Relaxed surfaces of ZnNa7AlSi3O12 (P1)

Miller indices refer to the conventional cell with roughly a = 6.0 Å, b = 6.0 Å, c = 9.8 Å, alpha = 90.0°, beta = 90.0°, gamma = 120.0°. A slab's termination, or an adsorbate's site, needn't be the most stable one. Unless it was free, the lattice is the bulk crystal's, which may come from another functional.

A (100) slab (2 Al, 14 Na, 24 O, 6 Si and 2 Zn atoms), relaxed in r2SCAN with the first 16 atoms held:
48
Lattice="6.0435 0 0 0.029 9.6504 0 0 0 23.6299" pbc="T T F"
O 1.21 9.424 10.442
O 4.948 1.879 10.659
O 1.369 4.83 10.653
O 4.972 7.459 10.681
Na 1.089 2.514 10.94
Zn 5.291 0.013 11.007
Na 5.219 4.992 10.972
Na 1.176 7.194 11.046
Na 2.267 0.079 12.584
Na 4.213 2.523 12.683
Na 2.246 4.747 12.788
Na 4.235 7.194 12.828
O 2.014 2.319 12.939
O 4.608 9.465 12.89
O 4.627 4.822 13.122
O 2.015 7.205 13.137
Na 5.168 0.097 7.482
Na 1.172 2.515 7.475
Na 1.168 7.182 7.598
Na 5.198 4.751 7.678
O 1.384 9.463 7.739
O 5.002 2.365 7.761
O 1.496 4.803 7.949
O 4.978 7.139 7.978
Si 2.058 0.178 9.115
O 2.455 1.763 9.219
Al 4.11 2.463 9.216
O 3.608 9.096 9.239
Si 2.277 5.019 9.327
Si 4.145 7.513 9.274
O 2.733 6.653 9.398
O 3.707 4.213 9.491
Si 5.224 0.209 14.303
O 5.557 1.793 14.426
Al 1.178 2.471 14.43
O 0.717 9.134 14.38
Si 5.362 5.02 14.538
Si 1.212 7.541 14.459
O 5.873 6.655 14.625
O 0.748 4.212 14.711
O 4.363 9.405 15.58
Zn 2.43 9.646 15.748
O 2.028 1.823 15.849
O 4.395 4.86 15.827
O 2.074 7.589 15.852
Na 4.176 2.54 16.051
Na 2.204 5.153 16.106
Na 4.336 7.247 16.197
